Relaxed crystal structures

Bi2Se3 (R-3c), relaxed in r2SCAN+D4:
{"group": "R-3c", "cell": {"a": 7.396, "c": 19.658}, "sites": [["Bi", "12c", 0, 0, 0.3484], ["Se", "18e", 0.2982, 0, 0.25]]}

Bi2Se3 (Fd-3m), relaxed in r2SCAN+D4:
{"group": "Fd-3m", "origin": 1, "cell": {"a": 14.48}, "sites": [["Bi", "32e", 0.8873, 0.8873, 0.8873], ["Se", "48f", 0.2068, 0, 0]]}

Bi2Se3 (P21/c), relaxed in r2SCAN+D4:
{"group": "P2_1/n", "cell": {"a": 13.809, "b": 10.21, "c": 4.087, "beta": 90.14}, "sites": [["Bi", "4e", 0.2584, 0.1694, 0.9903], ["Bi", "4e", 0.4869, 0.3204, 0.4946], ["Se", "4e", 0.3918, 0.0916, 0.4969], ["Se", "4e", 0.3425, 0.4115, -0.003], ["Se", "4e", 0.1148, 0.2884, 0.4993]]}

Bi2Se3 (C2/m), relaxed in r2SCAN+D4:
{"group": "C2/m", "cell": {"a": 14.497, "b": 8.316, "c": 10.338, "beta": 90.31}, "sites": [["Bi", "4i", 0.2494, 0, 0.0144], ["Bi", "8j", 0.1643, 0.2489, 0.3161], ["Bi", "4i", 0.4161, 0, 0.3481], ["Se", "4i", 0.0848, 0, 0.1625], ["Se", "4i", 0.5827, 0, 0.1652], ["Se", "8j", 0.3299, 0.2492, 0.1685], ["Se", "4h", 0, 0.2531, 0.5], ["Se", "4i", 0.2519, 0, 0.4992]]}

Bi2Se3 (Pnma), relaxed in r2SCAN+D4:
{"group": "Pnma", "cell": {"a": 10.958, "b": 4.155, "c": 13.312}, "sites": [["Bi", "4c", 0.1682, 0.25, 0.0408], ["Bi", "4c", 0.4721, 0.75, 0.1408], ["Se", "4c", 1.0302, 0.75, 0.1274], ["Se", "4c", 0.352, 0.75, 0.9563], ["Se", "4c", 0.3177, 0.25, 0.2129]]}

Bi2Se3 (P21/c), relaxed in r2SCAN+rVV10:
{"group": "P2_1/c", "cell": {"a": 7.185, "b": 10.35, "c": 8.369, "beta": 107.63}, "sites": [["Bi", "4e", 0.5388, 0.1861, 0.3901], ["Bi", "4e", -0.02, 0.001, 0.7654], ["Se", "4e", 0.8129, 0.2547, 0.71], ["Se", "4e", 0.2829, 0.0731, 0.0727], ["Se", "4e", 0.2929, 0.056, 0.5716]]}

Bi2Se3 (Pnma), relaxed in r2SCAN+D4:
{"group": "Pnma", "cell": {"a": 12.063, "b": 4.123, "c": 11.565}, "sites": [["Bi", "4c", 0.5173, 0.25, 0.1708], ["Bi", "4c", 0.6533, 0.75, 0.4616], ["Se", "4c", 0.6254, 0.75, 0.0523], ["Se", "4c", 0.7149, 0.25, 0.3037], ["Se", "4c", 0.4472, 0.75, 0.3669]]}

Bi2Se3 (P21/m), relaxed in r2SCAN+rVV10:
{"group": "P2_1/m", "cell": {"a": 7.198, "b": 4.139, "c": 10.26, "beta": 88.42}, "sites": [["Bi", "2e", 0.0956, 0.25, 0.1456], ["Bi", "2e", 0.253, 0.75, 0.4828], ["Se", "2e", 0.248, 0.75, -0.0147], ["Se", "2e", 0.4244, 0.25, 0.3291], ["Se", "2e", 0.9242, 0.75, 0.3334]]}

Bi2Se3 (C2/m), relaxed in r2SCAN+D4:
{"group": "C2/m", "cell": {"a": 14.71, "b": 4.117, "c": 9.997, "beta": 95.14}, "sites": [["Bi", "4i", 0.3111, 0, 0.8666], ["Bi", "4i", 0.8801, 0, 0.5287], ["Se", "4i", 0.8728, 0, 1.0453], ["Se", "4i", 0.4654, 0, 0.69], ["Se", "4i", 0.7268, 0, 0.6601]]}

Bi2Se3 (Fddd), relaxed in r2SCAN+D4:
{"group": "Fddd", "origin": 2, "cell": {"a": 8.402, "b": 11.758, "c": 25.103}, "sites": [["Bi", "16g", 0.125, 0.125, 0.0435], ["Bi", "16g", 0.125, 0.125, 0.3691], ["Se", "16e", 0.3723, 0.125, 0.125], ["Se", "32h", 0.1189, 0.3739, 0.5427]]}
